Relaxed structures from a DFT study of these cases:
- an O vacancy with added H near the interface of nitrided SiO2 on the polar faces of 4H-SiC
- an O vacancy near the interface of nitrided SiO2 on the polar faces of 4H-SiC

They can include metastable forms and reference structures, such as a clean host or a free molecule. Learned potentials proposed many of the starting structures, and made any amorphous part.

A periodic cell (C83H4N13O61Si122, charge +2, net moment 1 μB), relaxed in r2SCAN:
283
Lattice="11.0972 0 0 -0.4268 11.089 0 -0.4669 -0.38 26.8402" pbc="T T T"
C 7.986 0.692 0.538
C 2.025 2.05 0.712
C 3.284 7.282 0.695
C 0.207 7.939 0.692
C 10.128 2.931 0.795
C 6.341 6.506 0.755
N 5.003 1.369 0.925
C 1.212 5.049 0.866
N 8.374 8.776 0.891
N 5.404 9.557 0.868
N 2.446 10.24 0.943
N 10.541 10.961 0.901
N 7.094 3.599 0.975
N 4.191 4.275 0.976
N 9.249 5.814 1.012
Si 7.103 9.998 1.246
Si 9.727 1.127 1.301
Si 6.68 1.893 1.343
Si 5.026 7.843 1.273
Si 1.991 8.542 1.331
Si 10.045 9.279 1.294
Si 1.574 0.316 1.354
Si 3.754 2.579 1.357
Si 0.762 3.322 1.422
Si 8.776 4.126 1.428
Si 5.841 4.768 1.432
Si 2.942 5.506 1.422
Si 8.049 7.066 1.402
Si 4.136 10.749 1.355
Si -0.16 6.239 1.466
C 9.682 1.124 3.215
C 6.707 1.846 3.244
C 4.991 7.761 3.198
C 1.988 8.487 3.235
C 10.123 9.229 3.217
C 7.128 10.018 3.185
C 4.138 10.723 3.249
C 1.574 0.369 3.253
C 3.708 2.581 3.261
C 0.742 3.323 3.297
C 8.83 4.076 3.303
C 5.853 4.817 3.307
C 2.878 5.553 3.297
C -0.121 6.275 3.323
C 7.98 7.045 3.284
Si 6.697 8.286 3.849
Si 8.836 10.478 3.84
Si 6.273 0.128 3.866
Si 3.283 0.86 3.885
Si 0.297 1.595 3.882
Si 8.405 2.342 3.882
Si 5.42 3.077 3.892
Si 2.449 3.818 3.91
Si 10.545 4.549 3.921
Si 7.556 5.315 3.917
Si 4.578 6.051 3.899
Si 1.588 6.775 3.905
Si 9.69 7.526 3.903
Si 3.707 8.995 3.853
Si 0.72 9.731 3.87
C 6.271 0.123 5.775
C 3.285 0.862 5.79
C 0.297 1.599 5.788
C 8.409 2.338 5.787
C 5.421 3.079 5.792
C 2.44 3.822 5.807
C 10.547 4.555 5.814
C 7.557 5.307 5.809
C 4.57 6.049 5.797
C 1.583 6.779 5.805
C 9.69 7.521 5.802
C 6.693 8.267 5.765
C 3.707 8.991 5.769
C 0.725 9.732 5.781
C 8.835 10.472 5.761
Si 1.58 0.367 6.399
Si 9.688 1.104 6.391
Si 6.7 1.845 6.392
Si 3.715 2.586 6.41
Si 0.733 3.324 6.411
Si 8.834 4.066 6.405
Si 5.846 4.811 6.403
Si 2.865 5.55 6.416
Si -0.125 6.287 6.413
Si 7.977 7.036 6.402
Si 4.991 7.771 6.398
Si 2.004 8.504 6.408
Si 10.116 9.246 6.399
Si 7.125 9.984 6.384
Si 4.136 10.714 6.392
C 1.583 0.369 8.305
C 9.69 1.103 8.296
C 6.697 1.847 8.288
C 3.713 2.589 8.313
C 0.733 3.325 8.315
C 8.833 4.068 8.303
C 5.842 4.81 8.299
C 2.859 5.548 8.319
C -0.127 6.285 8.315
C 7.978 7.032 8.307
C 4.989 7.765 8.299
C 2 8.503 8.318
C 10.118 9.246 8.306
C 7.123 9.979 8.289
C 4.133 10.711 8.301
Si -0.118 -0.123 8.92
Si 7.974 0.613 8.898
Si 4.991 1.347 8.909
Si 2.01 2.087 8.93
Si 10.116 2.833 8.899
Si 7.118 3.576 8.901
Si 4.143 4.318 8.933
Si 1.153 5.057 8.935
Si 9.262 5.796 8.921
Si 6.268 6.536 8.921
Si 3.284 7.274 8.935
Si 0.291 8.007 8.94
Si 8.408 8.759 8.919
Si 5.415 9.482 8.92
Si 2.425 10.225 8.939
C -0.111 -0.118 10.839
C 7.969 0.614 10.8
C 4.989 1.341 10.808
C 10.116 2.831 10.804
C 7.117 3.576 10.8
C 4.149 4.322 10.845
C 9.262 5.793 10.836
C 6.272 6.537 10.828
C 3.278 7.273 10.842
C 8.411 8.768 10.827
C 5.407 9.473 10.833
C 2.013 2.086 10.856
C 1.153 5.053 10.86
C 0.278 7.999 10.865
C 2.416 10.218 10.867
Si 9.679 1.101 11.371
Si 6.689 1.853 11.392
Si 3.737 2.589 11.432
Si 0.722 3.32 11.401
Si 8.822 4.059 11.378
Si 7.979 7.042 11.424
Si 7.108 9.98 11.424
Si 4.134 10.71 11.442
Si 1.586 0.367 11.495
Si 5.862 4.818 11.451
Si 2.869 5.555 11.468
Si -0.135 6.272 11.489
Si 4.985 7.746 11.472
Si 1.984 8.48 11.479
Si 10.114 9.258 11.46
C 9.67 1.104 13.266
C 6.688 1.853 13.29
C 3.794 2.578 13.314
C 0.827 3.335 13.319
C 8.821 4.039 13.286
C 7.993 7.058 13.299
C 7.095 9.991 13.329
C 4.122 10.703 13.344
C 5.909 4.832 13.376
C 2.892 5.568 13.374
C 4.98 7.735 13.403
C 1.966 8.46 13.37
C 10.112 9.299 13.383
C 1.593 0.375 13.522
C -0.147 6.256 13.47
Si 8.386 2.32 13.793
Si 6.239 0.134 13.912
Si 0.242 1.605 13.871
Si 2.555 3.825 13.897
Si 10.503 4.488 13.884
Si 7.631 5.345 13.911
Si 3.681 8.971 13.928
Si 8.78 10.499 13.9
Si 3.349 0.892 14.006
Si 5.475 3.127 13.977
Si 4.592 5.998 14.044
Si 9.657 7.591 13.972
Si 6.691 8.256 13.968
Si 1.586 6.717 14.098
Si 0.724 9.693 14.087
C 0.1 3.119 14.917
H 8.337 2.079 15.436
O 8.024 5.402 15.512
H 6.712 8.263 15.45
O 8.581 10.777 15.548
O 3.65 1.006 15.626
O 3.497 8.95 15.551
N 6.29 0.409 15.667
N 5.453 3.112 15.738
H 0.863 3.33 15.668
O 4.594 5.694 15.677
N 9.503 7.774 15.677
N 0.746 9.403 15.825
N 1.664 6.779 15.868
Si 7.869 0.617 16.212
Si 5.059 1.502 16.303
Si 2.157 8.427 16.309
Si 9.027 6.298 16.435
Si 5.042 4.514 16.729
O 10.416 5.429 16.661
Si -0.611 8.761 16.716
Si 0.65 6.248 17.204
O 7.943 0.967 17.735
O 6.158 5.182 17.699
O 0.037 7.668 17.728
O 3.939 3.93 17.797
O 8.269 6.73 17.753
O 2.608 8.405 17.828
O 9.752 9.691 17.812
O 4.943 1.538 17.91
Si 6.904 6.357 18.531
O 1.185 5.652 18.623
O 6.006 7.703 18.638
O 0.332 0.634 18.764
Si 4.016 2.609 18.761
O 2.542 1.988 18.932
O 6.076 10.367 19.239
Si 10.04 10.486 19.2
Si 7.64 0.438 19.273
Si 2.504 8.855 19.37
O 2.114 10.422 19.358
Si 1.754 0.738 19.549
O 9.038 -0.167 19.738
Si 5.585 8.862 19.701
O 7.449 5.834 19.943
O 3.999 8.79 19.962
O 7.413 1.783 20.112
O 10.16 6.232 20.111
Si 0.704 6.378 20.052
O 1.463 7.837 20.094
O 4.638 2.841 20.215
O -0.369 9.821 20.537
O 8.939 3.911 20.849
Si 8.824 5.54 20.762
O 1.426 0.872 21.137
O 6.294 8.482 21.087
Si 7.924 2.742 21.344
O 1.204 5.65 21.405
Si 5.133 2.643 21.748
Si 0.22 10.686 21.815
O 6.552 3.416 21.897
O 5.452 1.097 22.134
O 7.62 10.45 22.117
O 8.589 6.148 22.224
O 8.652 1.855 22.484
Si 6.635 9.226 22.47
O 10.537 0.074 22.747
O 3.982 3.135 22.748
O 1.269 9.912 22.773
Si 8.981 0.346 22.987
Si 1.301 5.781 23.014
O 5.32 9.818 23.189
O 2.36 6.92 23.445
O 7.354 8.183 23.424
Si 5.286 0.24 23.505
Si 7.736 6.628 23.493
O 1.831 4.371 23.565
O 6.401 5.727 23.66
O -0.096 6.131 23.736
O 3.724 0.226 23.833
Si 3.19 3.666 24.047
Si 2.042 10.361 24.139
O 8.625 0.011 24.546
O 4.596 7.326 24.714
O 6.142 0.854 24.758
O 4.209 4.685 24.782
Si 5.305 5.868 24.83
O 8.637 6.553 24.811
Si 2.998 7.529 24.792
O 2.578 9.065 24.918
O 1.511 0.134 25.106
O 2.662 2.53 25.073
Si 10.123 6.052 25.095
O -0.05 2.163 25.204
O 8.27 2.359 25.342
Si 7.602 0.857 25.496
O 9.97 4.47 25.459
Si 1.427 1.651 25.671
Si 9.733 2.909 25.813
O 2.519 6.707 26.119
O -0.287 7.138 26.125
O 6.143 5.855 26.208
H 0.787 4.675 26.616

A periodic cell (C83H4N13O61Si122, charge +3), relaxed in r2SCAN:
283
Lattice="11.0972 0 0 -0.4268 11.089 0 -0.4669 -0.38 26.8402" pbc="T T T"
C 7.983 0.698 0.545
C 2.025 2.055 0.711
C 3.288 7.288 0.694
C 0.212 7.946 0.687
C 10.128 2.937 0.793
C 6.344 6.515 0.752
N 5.005 1.375 0.924
C 1.215 5.055 0.862
N 8.375 8.784 0.887
N 5.405 9.564 0.866
N 2.449 10.248 0.941
N 10.542 10.969 0.896
N 7.095 3.605 0.969
N 4.193 4.282 0.971
N 9.252 5.822 1.008
Si 7.103 10.004 1.246
Si 9.728 1.133 1.3
Si 6.679 1.901 1.345
Si 5.029 7.851 1.273
Si 1.995 8.549 1.327
Si 10.047 9.286 1.285
Si 1.576 0.322 1.352
Si 3.756 2.586 1.353
Si 0.763 3.329 1.417
Si 8.777 4.134 1.422
Si 5.842 4.775 1.425
Si 2.945 5.513 1.418
Si 8.051 7.075 1.397
Si 4.138 10.756 1.353
Si -0.157 6.247 1.461
C 1.578 0.376 3.25
C 9.683 1.131 3.213
C 6.709 1.855 3.243
C 4.994 7.771 3.198
C 1.993 8.495 3.231
C 10.126 9.237 3.209
C 7.129 10.026 3.185
C 4.142 10.731 3.249
C 3.712 2.589 3.258
C 0.745 3.332 3.292
C 8.832 4.085 3.298
C 5.856 4.826 3.3
C 2.882 5.561 3.293
C -0.119 6.285 3.319
C 7.981 7.055 3.279
Si 6.7 8.295 3.848
Si 8.838 10.484 3.833
Si 6.276 0.137 3.865
Si 3.287 0.868 3.879
Si 0.3 1.602 3.873
Si 8.407 2.351 3.877
Si 5.426 3.088 3.886
Si 2.454 3.827 3.901
Si 10.547 4.558 3.912
Si 7.557 5.326 3.909
Si 4.584 6.061 3.893
Si 1.592 6.784 3.897
Si 9.691 7.536 3.894
Si 3.711 9.004 3.852
Si 0.722 9.736 3.862
C 6.276 0.135 5.781
C 3.29 0.872 5.787
C 0.3 1.606 5.778
C 8.412 2.349 5.784
C 5.432 3.091 5.789
C 2.448 3.832 5.798
C 10.549 4.566 5.804
C 7.558 5.322 5.803
C 4.581 6.06 5.793
C 1.589 6.788 5.799
C 9.689 7.535 5.793
C 6.695 8.28 5.77
C 3.712 9.002 5.774
C 0.728 9.735 5.773
C 8.836 10.478 5.754
Si 1.581 0.369 6.38
Si 9.691 1.108 6.373
Si 6.706 1.858 6.393
Si 3.727 2.598 6.394
Si 0.737 3.334 6.392
Si 8.833 4.082 6.389
Si 5.852 4.822 6.403
Si 2.876 5.561 6.4
Si -0.126 6.302 6.394
Si 7.979 7.048 6.398
Si 4.995 7.781 6.4
Si 2.008 8.511 6.403
Si 10.119 9.256 6.391
Si 7.129 9.996 6.385
Si 4.141 10.727 6.392
C 1.584 0.367 8.281
C 9.691 1.105 8.275
C 6.706 1.861 8.309
C 3.733 2.603 8.294
C 0.739 3.337 8.294
C 8.828 4.088 8.285
C 5.848 4.82 8.314
C 2.878 5.561 8.297
C -0.131 6.308 8.289
C 7.98 7.043 8.312
C 4.993 7.774 8.311
C 2.006 8.509 8.321
C 10.12 9.259 8.307
C 7.127 9.992 8.302
C 4.139 10.726 8.313
Si 10.1 2.84 8.844
Si -0.115 -0.107 8.907
Si 7.987 0.626 8.9
Si 4.995 1.366 8.914
Si 2.035 2.08 8.876
Si 7.129 3.592 8.911
Si 4.143 4.328 8.934
Si 1.165 5.096 8.88
Si 9.27 5.81 8.909
Si 6.272 6.545 8.929
Si 3.288 7.279 8.941
Si 0.294 8.021 8.934
Si 8.414 8.768 8.917
Si 5.418 9.49 8.922
Si 2.426 10.232 8.932
C 10.093 2.84 10.719
C -0.108 -0.099 10.845
C 7.99 0.63 10.836
C 4.988 1.365 10.849
C 2.047 2.072 10.756
C 7.137 3.592 10.845
C 1.166 5.109 10.759
C 9.274 5.812 10.84
C 6.276 6.542 10.848
C 8.417 8.775 10.834
C 5.41 9.481 10.847
C 4.147 4.331 10.865
C 3.278 7.273 10.869
C 0.28 8.018 10.866
C 2.415 10.228 10.864
Si 0.743 3.342 11.152
Si 9.719 1.144 11.375
Si 6.695 1.863 11.383
Si 8.871 4.081 11.379
Si 7.985 7.048 11.431
Si 7.118 9.983 11.41
Si 4.125 10.716 11.427
Si 1.593 0.399 11.486
Si 3.702 2.611 11.457
Si 5.858 4.825 11.475
Si 2.844 5.547 11.486
Si -0.113 6.28 11.487
Si 4.982 7.745 11.481
Si 1.983 8.495 11.482
Si 10.12 9.274 11.459
C 0.738 3.334 12.886
C 7.999 7.06 13.316
C 7.11 9.997 13.332
C 4.117 10.71 13.342
C 9.736 1.171 13.386
C 6.679 1.86 13.4
C 3.696 2.618 13.393
C 8.911 4.072 13.368
C 5.91 4.825 13.413
C 2.825 5.511 13.444
C 4.965 7.719 13.433
C 1.961 8.492 13.384
C 10.11 9.318 13.392
C 1.586 0.422 13.495
C -0.125 6.259 13.465
Si 8.415 2.375 13.607
Si 6.233 0.108 13.828
Si 0.395 1.859 13.923
Si 2.217 3.755 13.901
Si -0.346 4.398 13.921
Si 7.655 5.345 13.944
Si 3.667 8.971 13.924
Si 8.802 10.537 13.883
Si 3.315 0.897 13.991
Si 5.408 3.145 14.014
Si 9.682 7.584 13.971
Si 6.692 8.244 13.96
Si 4.545 5.955 14.07
Si 1.573 6.747 14.112
Si 0.72 9.753 14.081
C 0.745 3.309 15.22
H 6.71 8.337 15.458
O 3.606 0.971 15.639
O 7.995 5.435 15.552
O 3.513 9.019 15.567
O 8.508 10.801 15.573
O 4.561 5.64 15.711
N 9.499 7.804 15.679
N 6.124 0.163 15.772
N 5.448 3.073 15.792
N 0.738 9.46 15.828
N 1.666 6.842 15.89
H 5.146 10.404 16.018
H 0.737 3.287 16.309
Si 2.147 8.49 16.326
Si 4.918 1.553 16.372
Si 7.716 0.092 16.467
Si 9.014 6.334 16.452
O 10.397 5.481 16.707
Si -0.61 8.788 16.711
Si 5.04 4.509 16.786
Si 0.645 6.291 17.217
O 6.157 5.179 17.735
O 0.048 7.725 17.744
O 7.792 0.812 17.822
O 3.935 3.909 17.84
O 8.235 6.794 17.755
O 2.609 8.532 17.844
O 9.69 9.711 17.793
O 4.851 1.496 17.966
O 1.194 5.685 18.626
Si 6.91 6.357 18.564
O 5.992 7.691 18.703
O 0.358 0.588 18.759
Si 3.983 2.619 18.848
O 2.507 2.029 19.05
Si 10.05 10.461 19.206
Si 2.488 8.882 19.416
O 6.058 10.313 19.38
Si 7.615 0.384 19.459
O 2.156 10.463 19.483
Si 1.731 0.747 19.625
O 9.063 -0.169 19.777
Si 5.553 8.793 19.816
O 7.472 5.807 19.951
O 3.97 8.74 20.026
O 10.166 6.231 20.119
Si 0.708 6.382 20.067
O 1.446 7.85 20.099
O 7.431 1.794 20.168
O 4.685 2.854 20.253
O -0.366 9.779 20.53
Si 8.839 5.553 20.798
O 8.957 3.926 20.923
O 1.315 0.877 21.188
O 6.253 8.402 21.196
Si 7.949 2.755 21.415
O 1.218 5.652 21.41
Si 5.152 2.644 21.801
Si 0.181 10.637 21.842
O 6.572 3.413 21.965
O 7.537 10.466 22.103
O 5.463 1.091 22.159
O 8.586 6.217 22.229
O 8.689 1.831 22.51
Si 6.602 9.217 22.543
O 10.476 -0.059 22.775
O 3.98 3.13 22.767
O 1.266 9.893 22.776
Si 8.941 0.306 23.007
Si 1.304 5.787 23.024
O 5.29 9.817 23.25
O 2.355 6.935 23.447
Si 5.265 0.249 23.54
Si 7.744 6.658 23.522
O 7.382 8.225 23.499
O 1.837 4.379 23.575
O 6.404 5.76 23.653
O -0.1 6.129 23.73
O 3.696 0.244 23.821
Si 3.19 3.672 24.067
Si 2.031 10.361 24.144
O 8.561 -0.027 24.552
O 4.597 7.337 24.703
O 6.111 0.877 24.788
O 4.22 4.691 24.783
Si 5.308 5.883 24.829
O 8.643 6.542 24.832
Si 2.999 7.539 24.794
O 2.585 9.076 24.924
O 1.497 0.134 25.104
O 2.66 2.533 25.083
Si 10.133 6.046 25.101
O -0.054 2.155 25.197
O 8.275 2.344 25.334
Si 7.58 0.858 25.516
O 9.976 4.463 25.453
Si 1.423 1.651 25.674
Si 9.733 2.904 25.811
O 2.529 6.71 26.117
O -0.273 7.137 26.122
O 6.147 5.872 26.204
H 0.792 4.68 26.612

A periodic cell (C83H4N13O61Si122, charge +3), relaxed in r2SCAN:
283
Lattice="11.0972 0 0 -0.4268 11.089 0 -0.4669 -0.38 26.8402" pbc="T T T"
C 7.983 0.704 0.546
C 2.025 2.061 0.715
C 3.288 7.291 0.692
C 0.212 7.951 0.686
C 10.129 2.941 0.795
C 6.343 6.519 0.752
N 5.005 1.381 0.924
C 1.216 5.06 0.865
N 8.375 8.79 0.887
N 5.406 9.57 0.866
N 2.45 10.254 0.942
N 10.543 10.975 0.898
N 7.096 3.611 0.971
N 4.193 4.287 0.972
N 9.252 5.827 1.007
Si 7.103 10.01 1.246
Si 9.729 1.138 1.302
Si 6.68 1.906 1.346
Si 5.029 7.857 1.272
Si 1.995 8.554 1.325
Si 10.047 9.292 1.285
Si 1.576 0.327 1.354
Si 3.757 2.592 1.354
Si 0.763 3.334 1.42
Si 8.778 4.139 1.423
Si 5.843 4.78 1.427
Si 2.945 5.518 1.42
Si 8.051 7.08 1.396
Si 4.139 10.762 1.353
Si -0.156 6.253 1.462
C 9.684 1.137 3.214
C 6.71 1.861 3.244
C 4.994 7.777 3.197
C 1.994 8.501 3.23
C 10.127 9.243 3.21
C 7.129 10.032 3.185
C 4.142 10.737 3.249
C 1.578 0.382 3.252
C 3.713 2.595 3.26
C 0.746 3.337 3.293
C 8.832 4.092 3.299
C 5.856 4.832 3.301
C 2.883 5.567 3.295
C -0.118 6.291 3.319
C 7.981 7.061 3.279
Si 6.7 8.302 3.847
Si 8.838 10.49 3.834
Si 6.277 0.144 3.866
Si 3.287 0.873 3.881
Si 0.3 1.608 3.874
Si 8.408 2.357 3.878
Si 5.426 3.094 3.887
Si 2.454 3.833 3.902
Si 10.548 4.565 3.912
Si 7.558 5.333 3.909
Si 4.584 6.068 3.893
Si 1.593 6.791 3.897
Si 9.691 7.543 3.894
Si 3.711 9.01 3.852
Si 0.723 9.742 3.863
C 6.276 0.142 5.782
C 3.291 0.878 5.789
C 0.301 1.612 5.78
C 8.413 2.356 5.785
C 5.432 3.099 5.79
C 2.449 3.839 5.799
C 10.55 4.574 5.804
C 7.559 5.329 5.802
C 4.58 6.069 5.793
C 1.589 6.796 5.799
C 9.689 7.542 5.793
C 6.695 8.287 5.769
C 3.712 9.009 5.774
C 0.728 9.742 5.774
C 8.837 10.485 5.755
Si 1.582 0.376 6.383
Si 9.691 1.114 6.374
Si 6.706 1.864 6.394
Si 3.727 2.605 6.394
Si 0.738 3.34 6.392
Si 8.835 4.09 6.387
Si 5.852 4.831 6.401
Si 2.877 5.569 6.399
Si -0.126 6.31 6.393
Si 7.979 7.056 6.397
Si 4.995 7.79 6.4
Si 2.009 8.519 6.405
Si 10.119 9.263 6.393
Si 7.129 10.003 6.386
Si 4.141 10.734 6.394
C 1.586 0.374 8.285
C 9.692 1.111 8.276
C 6.706 1.868 8.309
C 3.733 2.611 8.294
C 0.74 3.344 8.296
C 8.83 4.096 8.282
C 5.848 4.83 8.31
C 2.878 5.57 8.296
C -0.131 6.316 8.288
C 7.981 7.053 8.311
C 4.993 7.785 8.311
C 2.007 8.519 8.322
C 10.12 9.267 8.309
C 7.127 10 8.304
C 4.139 10.734 8.315
Si 10.1 2.846 8.844
Si -0.113 -0.1 8.912
Si 7.988 0.633 8.902
Si 4.994 1.373 8.914
Si 2.036 2.087 8.878
Si 7.129 3.603 8.903
Si 4.143 4.337 8.928
Si 1.165 5.104 8.877
Si 9.27 5.819 8.905
Si 6.272 6.557 8.925
Si 3.288 7.288 8.941
Si 0.295 8.029 8.935
Si 8.414 8.778 8.921
Si 5.419 9.501 8.929
Si 2.429 10.241 8.939
C 10.092 2.845 10.719
C 7.991 0.638 10.836
C 4.986 1.373 10.848
C 2.048 2.078 10.762
C 7.136 3.606 10.831
C 1.164 5.115 10.756
C 9.274 5.822 10.834
C 6.275 6.557 10.844
C 8.417 8.787 10.838
C -0.104 -0.092 10.853
C 4.147 4.341 10.86
C 3.278 7.282 10.868
C 0.282 8.026 10.864
C 5.412 9.493 10.854
C 2.42 10.237 10.873
Si 0.741 3.348 11.151
Si 9.719 1.147 11.379
Si 6.695 1.876 11.37
Si 3.703 2.621 11.448
Si 8.87 4.091 11.367
Si 7.987 7.059 11.429
Si 7.119 9.994 11.429
Si 4.131 10.726 11.449
Si 1.597 0.404 11.498
Si 5.86 4.841 11.453
Si 2.841 5.557 11.477
Si -0.114 6.289 11.482
Si 4.98 7.758 11.484
Si 1.983 8.503 11.487
Si 10.123 9.279 11.466
C 0.735 3.335 12.885
C 6.679 1.88 13.347
C 7.998 7.068 13.314
C 7.114 10.009 13.345
C 9.737 1.17 13.399
C 3.694 2.632 13.408
C 8.91 4.079 13.362
C 5.906 4.844 13.402
C 2.818 5.519 13.43
C 4.964 7.729 13.435
C 1.963 8.497 13.385
C 10.117 9.318 13.395
C 4.131 10.723 13.366
C 1.594 0.429 13.519
C -0.13 6.262 13.455
Si 8.417 2.377 13.579
Si 6.25 0.129 13.898
Si 0.395 1.863 13.932
Si 5.414 3.152 13.921
Si 2.208 3.769 13.9
Si -0.349 4.405 13.915
Si 7.656 5.357 13.927
Si 3.669 8.984 13.948
Si 8.808 10.529 13.909
Si 3.331 0.901 14.008
Si 4.531 5.972 14.047
Si 9.681 7.586 13.971
Si 6.692 8.257 13.971
Si 1.564 6.75 14.103
Si 0.722 9.749 14.096
C 0.744 3.323 15.22
H 6.716 8.306 15.464
O 3.654 1.049 15.648
O 7.958 5.411 15.552
O 3.481 8.979 15.576
O 8.568 10.723 15.597
N 6.28 0.35 15.701
O 4.504 5.623 15.696
N 9.489 7.782 15.681
N 5.569 3.092 15.824
N 0.729 9.434 15.844
N 1.638 6.804 15.882
H 6.582 3.134 15.981
H 0.739 3.305 16.309
Si 2.134 8.445 16.331
Si 7.74 0.092 16.431
Si 5.039 1.396 16.375
Si 8.989 6.319 16.447
O 10.36 5.449 16.707
Si -0.623 8.767 16.723
Si 4.958 4.577 16.831
Si 0.619 6.255 17.21
O 8.199 6.774 17.746
O 0.03 7.686 17.743
O 7.857 0.732 17.835
O 3.877 3.855 17.793
O 6.095 5.195 17.767
O 2.61 8.417 17.849
O 9.696 9.672 17.828
O 4.934 1.495 17.963
O 1.169 5.643 18.619
Si 6.89 6.373 18.587
O 5.97 7.695 18.726
O 0.301 0.587 18.797
Si 3.981 2.562 18.816
O 2.515 1.949 18.978
Si 10.028 10.426 19.239
Si 2.47 8.83 19.401
O 6.018 10.319 19.416
O 2.106 10.405 19.395
Si 7.618 0.345 19.453
Si 1.715 0.699 19.596
O 9.034 -0.26 19.831
Si 5.525 8.801 19.837
O 7.457 5.795 19.957
O 3.94 8.732 20.046
O 7.446 1.768 20.149
O 10.148 6.207 20.114
Si 0.69 6.346 20.062
O 1.428 7.811 20.102
O 4.647 2.836 20.23
O -0.355 9.759 20.554
Si 8.826 5.535 20.804
O 8.941 3.909 20.92
O 1.375 0.839 21.176
O 6.233 8.398 21.211
Si 7.933 2.732 21.402
O 1.2 5.62 21.409
Si 5.126 2.628 21.781
O 6.548 3.396 21.926
Si 0.197 10.631 21.851
O 7.538 10.446 22.144
O 5.439 1.079 22.15
O 8.578 6.204 22.232
O 8.661 1.824 22.516
Si 6.591 9.204 22.562
O 10.487 -0.021 22.762
O 3.962 3.127 22.75
O 1.262 9.882 22.802
Si 8.946 0.305 23.017
Si 1.295 5.778 23.022
O 5.277 9.809 23.261
O 2.345 6.928 23.441
Si 5.261 0.245 23.541
Si 7.737 6.638 23.529
O 7.358 8.2 23.515
O 1.828 4.374 23.583
O 6.406 5.727 23.659
O -0.108 6.128 23.728
O 3.695 0.242 23.841
Si 3.183 3.662 24.062
Si 2.034 10.354 24.164
O 8.588 -0.018 24.571
O 4.594 7.318 24.684
O 6.125 0.877 24.774
O 4.219 4.672 24.78
Si 5.303 5.865 24.827
O 8.64 6.531 24.837
Si 2.998 7.527 24.788
O 2.592 9.065 24.934
O 1.496 0.124 25.122
O 2.657 2.522 25.078
Si 10.133 6.046 25.103
O -0.055 2.15 25.2
O 8.274 2.353 25.338
Si 7.587 0.863 25.517
O 9.987 4.462 25.457
Si 1.421 1.647 25.679
Si 9.736 2.905 25.814
O 2.533 6.7 26.115
O -0.273 7.141 26.12
O 6.139 5.87 26.204
H 0.794 4.685 26.614
